Relaxed structures from a DFT study of these cases:
- the step along [3-31] on the (110) surface of MoSi2; C11b structure, unreconstructed, one layer high, from the vicinal (3 2 -3) surface with terraces 5.6 Å wide
- the (3 2 -3) surface of MoSi2; C11b structure, unreconstructed, vicinal to (110)

They can include metastable forms, forms that only their symmetry keeps from distorting, and reference structures, such as a clean host or a free molecule. Many lattices were held, and may come from another functional.

A slab (20 Mo and 40 Si atoms), relaxed in PBEsol:
60
Lattice="7.8178 0 0 1.9508 6.0784 0 0 0 27.9" pbc="T T F"
Si 4.453 4.479 6.001
Mo 1.94 4.409 6.117
Si 7.202 4.388 6.153
Si 1.324 0.378 6.855
Mo 3.931 0.368 6.925
Si 6.518 0.392 6.887
Si 2.62 2.518 7.541
Si 5.224 2.49 7.552
Mo 7.805 2.502 7.69
Mo 3.933 4.611 8.533
Si 6.505 4.605 8.526
Si 9.147 4.601 8.506
Si 0.659 0.625 9.344
Si 3.274 0.626 9.323
Mo 5.875 0.61 9.372
Si 4.561 2.725 10.15
Mo 1.957 2.716 10.169
Si 7.173 2.706 10.153
Si 3.266 4.806 11.017
Mo 5.864 4.815 11.033
Si 8.465 4.825 11.022
Si 2.602 0.843 11.856
Si 5.219 0.829 11.854
Mo 7.822 0.837 11.865
Si 1.307 2.922 12.679
Mo 3.908 2.932 12.69
Si 6.511 2.942 12.694
Si 2.597 5.038 13.535
Si 5.215 5.022 13.526
Mo 7.815 5.029 13.531
Mo 1.954 1.05 14.369
Si 7.171 1.04 14.365
Si 4.554 1.057 14.374
Si 3.258 3.137 15.206
Mo 5.861 3.146 15.21
Si 8.461 3.156 15.221
Mo 1.946 5.242 16.035
Si 4.549 5.249 16.046
Si 7.166 5.235 16.044
Si 1.303 1.253 16.878
Mo 3.905 1.264 16.867
Si 6.503 1.272 16.883
Si 2.595 3.372 17.747
Mo 7.812 3.362 17.731
Si 5.207 3.353 17.75
Mo 3.893 5.468 18.528
Si 6.494 5.452 18.577
Si 9.109 5.453 18.556
Si 0.622 1.477 19.394
Si 3.264 1.473 19.374
Mo 5.835 1.467 19.367
Mo 1.963 3.576 20.21
Si 4.545 3.588 20.348
Si 7.149 3.56 20.359
Si 3.25 5.687 21.013
Mo 5.837 5.71 20.975
Si 8.445 5.701 21.045
Si 2.566 1.69 21.747
Mo 7.829 1.669 21.783
Si 5.316 1.6 21.899

A slab (14 Mo and 28 Si atoms), relaxed in PBEsol:
42
Lattice="7.8178 0 0 1.9508 6.0784 0 0 0 22.9" pbc="T T F"
Si 6.403 4.689 6.015
Mo 3.893 4.616 6.132
Si 9.156 4.601 6.172
Si 0.654 0.604 6.9
Si 3.275 0.589 6.87
Mo 5.883 0.578 6.937
Si 4.572 2.729 7.564
Si 7.173 2.7 7.576
Mo 1.941 2.713 7.705
Si 3.279 4.814 8.521
Mo 5.884 4.821 8.544
Si 8.455 4.815 8.542
Si 5.225 0.839 9.338
Si 2.611 0.835 9.361
Mo 7.825 0.823 9.382
Si 1.304 2.92 10.173
Mo 3.909 2.929 10.186
Si 6.514 2.94 10.176
Si 2.6 5.033 11.033
Si 5.216 5.022 11.035
Mo 7.813 5.027 11.038
Si 7.169 1.046 11.867
Mo 1.956 1.051 11.862
Si 4.553 1.057 11.865
Si 3.255 3.138 12.724
Mo 5.859 3.15 12.714
Si 8.465 3.159 12.727
Si 7.157 5.243 13.539
Mo 1.943 5.255 13.518
Si 4.544 5.239 13.562
Si 1.313 1.263 14.358
Mo 3.884 1.257 14.356
Si 6.49 1.264 14.379
Mo 7.827 3.366 15.195
Si 5.196 3.349 15.336
Si 2.596 3.378 15.324
Mo 3.885 5.5 15.963
Si 6.493 5.49 16.03
Si 9.115 5.474 16
Si 0.612 1.478 16.728
Mo 5.876 1.463 16.768
Si 3.366 1.39 16.885
